Relaxed structures from a DFT study of Ru(cyclo[CCHCHCHCH]) adsorbed on Ru(0001) precovered with 3.9 N per nm²

They can include metastable forms and reference structures, such as a clean host or a free molecule. Learned potentials proposed many of the starting structures, and made any amorphous part.

A slab (C5H4N4Ru65), relaxed in rev-vdW-DF2 with the first 32 atoms held:
78
Lattice="10.8425 0 0 -5.4212 9.3898 0 0 0 25" pbc="T T F"
Ru 0 1.565 6
Ru 2.711 1.565 6
Ru 5.421 1.565 6
Ru 8.132 1.565 6
Ru -1.355 3.912 6
Ru 1.355 3.912 6
Ru 4.066 3.912 6
Ru 6.777 3.912 6
Ru -2.711 6.26 6
Ru 0 6.26 6
Ru 2.711 6.26 6
Ru 5.421 6.26 6
Ru -4.066 8.607 6
Ru -1.355 8.607 6
Ru 1.355 8.607 6
Ru 4.066 8.607 6
Ru 1.355 0.783 8.138
Ru 4.066 0.783 8.138
Ru 6.777 0.783 8.138
Ru 9.487 0.783 8.138
Ru 0 3.13 8.138
Ru 2.711 3.13 8.138
Ru 5.421 3.13 8.138
Ru 8.132 3.13 8.138
Ru -1.355 5.477 8.138
Ru 1.355 5.477 8.138
Ru 4.066 5.477 8.138
Ru 6.777 5.477 8.138
Ru -2.711 7.825 8.138
Ru 0 7.825 8.138
Ru 2.711 7.825 8.138
Ru 5.421 7.825 8.138
Ru 2.721 1.561 10.245
Ru 0.008 6.255 10.235
Ru 0.013 1.556 10.262
Ru 5.418 1.553 10.294
Ru 8.149 1.555 10.27
Ru -1.344 3.933 10.26
Ru 1.369 3.913 10.307
Ru 4.065 3.915 10.3
Ru 6.782 3.93 10.255
Ru -2.722 6.242 10.312
Ru 2.705 6.254 10.303
Ru 5.438 6.254 10.251
Ru -4.086 8.624 10.296
Ru -1.349 8.613 10.302
Ru 1.346 8.59 10.25
Ru 4.08 8.61 10.27
Ru 6.737 0.753 12.337
Ru -0.049 3.11 12.302
Ru 8.185 3.128 12.34
Ru -2.731 7.817 12.32
Ru 2.699 7.867 12.302
Ru 4.129 0.746 12.423
Ru 1.271 0.757 12.407
Ru 5.424 3.081 12.395
Ru 2.717 3.185 12.407
Ru 1.413 5.435 12.402
Ru -1.391 5.464 12.388
Ru 3.996 5.465 12.4
Ru -0.007 7.896 12.382
Ru 5.41 7.896 12.399
Ru 9.502 0.765 12.457
Ru 6.82 5.464 12.504
N 2.691 1.54 13.428
N 0.006 6.274 13.424
N 5.343 6.336 13.468
N 6.786 3.783 13.644
C 8.936 0.906 14.457
Ru 7.154 2.152 14.567
H 2.119 8.528 14.802
C 7.933 0.099 15.142
H -0.963 2.851 15.173
C 9.156 2.054 15.345
C 7.508 0.759 16.323
C 8.275 1.963 16.467
H 6.73 0.412 16.999
H 8.193 2.68 17.28

A slab (C5H4N4Ru65), relaxed in rev-vdW-DF2 with the first 32 atoms held:
78
Lattice="10.8425 0 0 -5.4212 9.3898 0 0 0 25" pbc="T T F"
Ru 0 1.565 6
Ru 2.711 1.565 6
Ru 5.421 1.565 6
Ru 8.132 1.565 6
Ru -1.355 3.912 6
Ru 1.355 3.912 6
Ru 4.066 3.912 6
Ru 6.777 3.912 6
Ru -2.711 6.26 6
Ru 0 6.26 6
Ru 2.711 6.26 6
Ru 5.421 6.26 6
Ru -4.066 8.607 6
Ru -1.355 8.607 6
Ru 1.355 8.607 6
Ru 4.066 8.607 6
Ru 1.355 0.783 8.138
Ru 4.066 0.783 8.138
Ru 6.777 0.783 8.138
Ru 9.487 0.783 8.138
Ru 0 3.13 8.138
Ru 2.711 3.13 8.138
Ru 5.421 3.13 8.138
Ru 8.132 3.13 8.138
Ru -1.355 5.477 8.138
Ru 1.355 5.477 8.138
Ru 4.066 5.477 8.138
Ru 6.777 5.477 8.138
Ru -2.711 7.825 8.138
Ru 0 7.825 8.138
Ru 2.711 7.825 8.138
Ru 5.421 7.825 8.138
Ru 0.01 1.552 10.24
Ru 5.423 1.574 10.242
Ru 2.702 1.555 10.282
Ru 8.161 1.565 10.265
Ru -1.342 3.911 10.296
Ru 1.344 3.914 10.277
Ru 4.083 3.91 10.288
Ru 6.759 3.936 10.312
Ru -2.713 6.248 10.255
Ru 0.002 6.241 10.253
Ru 5.431 6.248 10.25
Ru 2.719 6.262 10.277
Ru -4.066 8.601 10.325
Ru -1.352 8.613 10.296
Ru 1.37 8.612 10.261
Ru 4.063 8.613 10.274
Ru 6.825 0.782 12.335
Ru 8.108 3.133 12.314
Ru 2.721 3.175 12.317
Ru 1.345 5.446 12.319
Ru 0.026 7.842 12.307
Ru 1.405 0.748 12.42
Ru 9.43 0.749 12.383
Ru 4.014 0.752 12.406
Ru 5.418 3.123 12.418
Ru 0.006 3.202 12.398
Ru -1.275 5.441 12.383
Ru 3.978 5.415 12.401
Ru 5.37 7.848 12.399
Ru -2.682 7.891 12.427
Ru 2.644 7.852 12.434
Ru 6.76 5.434 12.479
N -0.017 1.566 13.426
N -2.605 6.268 13.454
N 5.302 6.277 13.465
N 5.385 1.549 13.629
C 2.04 8.002 14.436
Ru 0.281 9.292 14.553
H 0.587 6.279 14.767
C 1.007 7.223 15.116
H 8.456 0.526 15.162
C 2.289 9.14 15.33
C 0.601 7.89 16.299
C 1.403 9.07 16.448
H -0.191 7.564 16.971
H 6.761 0.399 17.262

A slab (C5H4N4Ru65), relaxed in rev-vdW-DF2 with the first 32 atoms held:
78
Lattice="10.8425 0 0 -5.4212 9.3898 0 0 0 25" pbc="T T F"
Ru 0 1.565 6
Ru 2.711 1.565 6
Ru 5.421 1.565 6
Ru 8.132 1.565 6
Ru -1.355 3.912 6
Ru 1.355 3.912 6
Ru 4.066 3.912 6
Ru 6.777 3.912 6
Ru -2.711 6.26 6
Ru 0 6.26 6
Ru 2.711 6.26 6
Ru 5.421 6.26 6
Ru -4.066 8.607 6
Ru -1.355 8.607 6
Ru 1.355 8.607 6
Ru 4.066 8.607 6
Ru 1.355 0.783 8.138
Ru 4.066 0.783 8.138
Ru 6.777 0.783 8.138
Ru 9.487 0.783 8.138
Ru 0 3.13 8.138
Ru 2.711 3.13 8.138
Ru 5.421 3.13 8.138
Ru 8.132 3.13 8.138
Ru -1.355 5.477 8.138
Ru 1.355 5.477 8.138
Ru 4.066 5.477 8.138
Ru 6.777 5.477 8.138
Ru -2.711 7.825 8.138
Ru 0 7.825 8.138
Ru 2.711 7.825 8.138
Ru 5.421 7.825 8.138
Ru 2.715 1.559 10.24
Ru -2.721 6.259 10.246
Ru 2.717 6.258 10.241
Ru 8.147 1.541 10.259
Ru 0.003 1.565 10.268
Ru 5.422 1.562 10.306
Ru -1.342 3.923 10.254
Ru 1.357 3.908 10.294
Ru 4.057 3.917 10.29
Ru 6.773 3.933 10.254
Ru 5.432 6.243 10.314
Ru 0.014 6.256 10.293
Ru -4.061 8.614 10.286
Ru -1.37 8.616 10.297
Ru 1.372 8.589 10.253
Ru 4.059 8.612 10.267
Ru 8.172 3.084 12.323
Ru -0.049 3.179 12.321
Ru 0.004 7.886 12.309
Ru 5.436 7.868 12.321
Ru 1.274 0.733 12.405
Ru 4.13 0.736 12.422
Ru 6.755 0.761 12.352
Ru 2.708 3.148 12.396
Ru 5.406 3.123 12.393
Ru 1.293 5.422 12.401
Ru -1.277 5.462 12.383
Ru 4.086 5.454 12.399
Ru -2.715 7.861 12.396
Ru 2.709 7.899 12.374
Ru 9.49 0.772 12.476
Ru 6.744 5.477 12.494
N 2.689 1.532 13.42
N 2.69 6.279 13.415
N -2.604 6.319 13.474
N 6.763 3.801 13.625
C 8.978 0.979 14.487
Ru 7.177 2.2 14.582
H 2.198 8.604 14.94
H -0.942 2.973 15.092
C 8.001 0.19 15.232
C 9.196 2.172 15.316
C 7.597 0.897 16.392
C 8.342 2.12 16.462
H 6.839 0.571 17.102
H 8.265 2.875 17.24

A slab (C5H4N4Ru65), relaxed in rev-vdW-DF2 with the first 32 atoms held:
78
Lattice="10.8425 0 0 -5.4212 9.3898 0 0 0 25" pbc="T T F"
Ru 0 1.565 6
Ru 2.711 1.565 6
Ru 5.421 1.565 6
Ru 8.132 1.565 6
Ru -1.355 3.912 6
Ru 1.355 3.912 6
Ru 4.066 3.912 6
Ru 6.777 3.912 6
Ru -2.711 6.26 6
Ru 0 6.26 6
Ru 2.711 6.26 6
Ru 5.421 6.26 6
Ru -4.066 8.607 6
Ru -1.355 8.607 6
Ru 1.355 8.607 6
Ru 4.066 8.607 6
Ru 1.355 0.783 8.138
Ru 4.066 0.783 8.138
Ru 6.777 0.783 8.138
Ru 9.487 0.783 8.138
Ru 0 3.13 8.138
Ru 2.711 3.13 8.138
Ru 5.421 3.13 8.138
Ru 8.132 3.13 8.138
Ru -1.355 5.477 8.138
Ru 1.355 5.477 8.138
Ru 4.066 5.477 8.138
Ru 6.777 5.477 8.138
Ru -2.711 7.825 8.138
Ru 0 7.825 8.138
Ru 2.711 7.825 8.138
Ru 5.421 7.825 8.138
Ru 2.72 1.576 10.232
Ru -1.357 3.909 10.231
Ru 5.421 6.263 10.238
Ru 1.341 8.62 10.231
Ru 5.424 1.54 10.296
Ru 8.121 1.55 10.303
Ru 0.012 1.575 10.282
Ru 1.376 3.868 10.281
Ru 4.048 3.899 10.311
Ru 6.787 3.903 10.287
Ru -2.702 6.247 10.288
Ru -0.009 6.268 10.291
Ru 2.732 6.264 10.253
Ru -4.064 8.608 10.3
Ru -1.346 8.616 10.28
Ru 4.095 8.614 10.259
Ru 9.539 0.737 12.328
Ru 5.475 3.078 12.333
Ru 1.41 5.493 12.276
Ru -2.646 7.79 12.324
Ru 2.729 7.83 12.338
Ru 1.303 0.781 12.401
Ru 4.096 0.774 12.415
Ru 0.002 3.101 12.377
Ru 8.022 3.068 12.399
Ru -1.379 5.536 12.4
Ru 4.05 5.492 12.357
Ru 6.824 5.453 12.37
Ru -0.049 7.79 12.428
Ru 5.425 7.925 12.385
Ru 6.767 0.783 12.465
Ru 2.664 3.273 12.63
N -1.415 3.885 13.398
N 5.493 6.303 13.401
N 2.713 1.505 13.482
N 1.375 8.449 13.682
C 2.212 4.518 14.418
Ru 1.597 6.721 14.512
H 0.018 4.237 14.942
H 4.238 5.415 14.954
C 0.975 4.685 15.188
C 3.18 5.314 15.178
C 1.195 5.498 16.34
C 2.563 5.904 16.326
H 0.448 5.753 17.087
H 3.066 6.532 17.057

A slab (N4Ru64), relaxed in rev-vdW-DF2 with the first 32 atoms held:
68
Lattice="10.8425 0 0 -5.4212 9.3898 0 0 0 25" pbc="T T F"
Ru 0 1.565 6
Ru 2.711 1.565 6
Ru 5.421 1.565 6
Ru 8.132 1.565 6
Ru -1.355 3.912 6
Ru 1.355 3.912 6
Ru 4.066 3.912 6
Ru 6.777 3.912 6
Ru -2.711 6.26 6
Ru 0 6.26 6
Ru 2.711 6.26 6
Ru 5.421 6.26 6
Ru -4.066 8.607 6
Ru -1.355 8.607 6
Ru 1.355 8.607 6
Ru 4.066 8.607 6
Ru 1.355 0.783 8.138
Ru 4.066 0.783 8.138
Ru 6.777 0.783 8.138
Ru 9.487 0.783 8.138
Ru 0 3.13 8.138
Ru 2.711 3.13 8.138
Ru 5.421 3.13 8.138
Ru 8.132 3.13 8.138
Ru -1.355 5.477 8.138
Ru 1.355 5.477 8.138
Ru 4.066 5.477 8.138
Ru 6.777 5.477 8.138
Ru -2.711 7.825 8.138
Ru 0 7.825 8.138
Ru 2.711 7.825 8.138
Ru 5.421 7.825 8.138
Ru 2.715 1.562 10.226
Ru 6.772 3.92 10.249
Ru 2.717 6.257 10.232
Ru 0.001 1.569 10.28
Ru 5.417 1.569 10.294
Ru 8.142 1.554 10.269
Ru -1.364 3.916 10.287
Ru 1.354 3.912 10.289
Ru 4.066 3.913 10.299
Ru 5.431 6.245 10.314
Ru -2.719 6.257 10.253
Ru 0.019 6.254 10.294
Ru -4.056 8.614 10.287
Ru -1.368 8.616 10.295
Ru 1.374 8.597 10.286
Ru 4.059 8.608 10.278
Ru 6.782 0.725 12.333
Ru 9.5 0.781 12.347
Ru 0.005 7.884 12.319
Ru 5.433 7.873 12.325
Ru 1.284 0.739 12.4
Ru 4.141 0.744 12.403
Ru 8.2 3.048 12.396
Ru 2.711 3.146 12.394
Ru 5.399 3.115 12.395
Ru -0.049 3.171 12.352
Ru 1.309 5.432 12.399
Ru -1.264 5.463 12.391
Ru 4.087 5.462 12.397
Ru -2.708 7.873 12.389
Ru 2.72 7.921 12.401
Ru 6.765 5.493 12.466
N 2.71 1.537 13.417
N 2.704 6.283 13.419
N 6.795 3.793 13.459
N -2.592 6.327 13.462
